Relaxed structures: In0.1875Ga0.8125As0.0625Sb0.9375/AlAs0.125Sb0.875 on GaSb(001)

Each layer is strained to the substrate's lattice, and an alloy is one quasirandom cell.

A superlattice of the two layers (Al24As5Ga20In4Sb43), relaxed in r2SCAN:
96
Lattice="8.6394 0 0 0 8.6394 0 0 0 36.9013" pbc="T T T"
Ga 4.292 4.219 0.648
Ga 4.306 0.087 0.756
Ga 0.027 4.308 0.767
In 0.013 8.638 0.844
Sb 6.438 4.292 2.228
Sb 2.202 4.301 2.271
Sb 2.27 0.005 2.449
Sb 6.369 0.014 2.401
Ga 6.411 6.426 3.83
Ga 2.197 2.219 3.886
Ga 6.441 2.201 3.866
Ga 2.223 6.407 3.89
Sb 8.636 2.262 5.338
Sb 8.614 6.36 5.324
Sb 4.321 2.192 5.452
Sb 4.343 6.437 5.485
In 0.025 8.634 6.933
Ga 4.308 0.012 6.96
Ga 4.402 4.295 7.039
Ga 8.563 4.303 7.01
As 6.474 4.236 8.416
Sb 6.4 0.092 8.529
Sb 2.175 4.322 8.506
Sb 2.248 8.635 8.619
Ga 6.446 2.303 9.984
In 6.445 6.353 9.997
Ga 2.194 2.205 10.093
Ga 2.203 6.435 10.102
Sb 8.611 2.283 11.523
Sb 4.348 2.221 11.647
Sb 0.064 6.376 11.613
Sb 4.266 6.451 11.737
Ga 4.326 0.033 13.186
In 8.624 0.034 13.159
Ga 0.003 4.305 13.223
Ga 4.319 4.314 13.278
Sb 2.233 0.024 14.792
Sb 6.398 0.003 14.813
Sb 2.146 4.306 14.779
Sb 6.495 4.327 14.808
Ga 6.465 2.149 16.343
Ga 2.174 2.17 16.321
Ga 2.158 6.48 16.298
Ga 6.477 6.5 16.36
Sb 0.019 2.132 17.85
Sb 4.302 2.156 17.876
Sb 0.026 6.514 17.889
Sb 4.29 6.494 17.865
Al 4.209 0.003 19.447
Al 0.007 4.297 19.38
Al 4.311 4.327 19.379
Al 0.115 0.029 19.486
As 2.184 0.03 20.928
Sb 6.461 0.022 20.904
Sb 2.17 4.304 20.93
Sb 6.467 4.296 20.919
Al 2.167 6.59 22.329
Al 2.256 2.065 22.421
Al 6.476 6.486 22.412
Al 6.366 2.149 22.501
Sb 0.011 2.142 23.905
As 4.294 2.14 23.912
Sb 0.022 6.497 23.911
Sb 4.299 6.492 23.919
Al 4.316 0.103 25.375
Al 4.302 4.21 25.356
Al 0.013 4.314 25.442
Al 8.638 0.005 25.464
Sb 2.178 0.014 26.965
Sb 6.457 0.015 26.964
Sb 2.179 4.301 26.967
Sb 6.458 4.302 26.968
Al 6.483 2.141 28.546
Al 2.157 2.156 28.525
Al 2.172 6.48 28.502
Al 6.466 6.497 28.523
Sb 0.016 2.139 30.09
Sb 4.305 2.127 30.074
Sb 0.015 6.498 30.09
Sb 4.304 6.511 30.075
Al 0.003 4.304 31.622
Al 4.316 4.318 31.554
Al 0.109 0.016 31.7
Al 4.219 0 31.682
As 2.179 0.024 33.143
Sb 6.47 0.018 33.143
Sb 2.199 4.301 33.13
Sb 6.439 4.289 33.132
Al 2.182 6.58 34.536
Al 2.274 2.066 34.632
Al 6.461 6.471 34.636
Al 6.348 2.152 34.734
As 4.284 2.116 36.15
Sb 0.019 2.212 36.08
Sb 0.029 6.416 36.086
Sb 4.293 6.51 36.154
